Relaxed point defects in ScSnAg2 (P4/mmm)

Each is one defect in a periodic cell, named by the atoms that it adds and removes. Nearby atoms may have rearranged, and its site needn't be the most stable one. Unless it was free, the lattice is the bulk crystal's, which may come from another functional.

One Sn vacancy (Ag24Sc12Sn11), relaxed in r2SCAN:
47
Lattice="-4.2408 -8.4816 -4.4213 4.2408 -8.4816 4.4213 -8.4816 4.2408 4.4213" pbc="T T T"
Ag -4.236 -10.592 -2.223
Ag -8.483 -6.35 -2.202
Ag -4.216 -6.364 -2.221
Sn -2.083 -14.841 0.004
Sc -4.237 -12.72 0
Sn -6.361 -10.6 0.02
Sn -2.105 -10.618 0.001
Sc -8.48 -8.473 0
Sc -4.241 -8.482 0
Sc -0.002 -8.491 0
Sn -2.121 -6.363 -0.02
Sn -10.606 -6.318 -0.002
Sn -6.377 -6.345 -0.001
Sc -8.527 -4.192 -0.002
Sc -4.245 -4.243 0
Sc -0.001 -4.233 -0.001
Sn -2.12 -2.104 0.005
Ag -6.362 -12.681 2.222
Ag -2.12 -12.722 2.211
Ag -8.458 -10.602 2.216
Ag -4.266 -10.6 2.221
Ag 0.001 -10.613 2.202
Ag -10.593 -8.476 2.215
Ag -6.362 -8.514 2.22
Ag -2.128 -8.48 2.229
Ag -8.482 -6.361 2.211
Ag -4.246 -6.372 2.223
Ag 0.01 -6.358 2.217
Ag -10.601 -4.208 2.201
Ag -6.371 -4.247 2.207
Ag -2.12 -4.241 2.211
Ag -8.505 -2.121 2.205
Ag -4.251 -2.123 2.204
Ag -10.602 -0.041 2.199
Ag -6.371 0.004 2.209
Ag -2.113 -0.002 2.192
Sc -8.435 -12.672 4.418
Sn -2.157 -10.604 4.417
Sc -8.436 -8.53 4.423
Sc -4.287 -8.533 4.425
Sc 0 -8.482 4.421
Sn -6.358 -6.405 4.423
Sn -2.12 -6.377 4.416
Sc -4.24 -4.249 4.422
Sn -6.361 -2.12 4.421
Ag -4.241 -6.361 6.632
Ag -6.352 -4.245 6.633
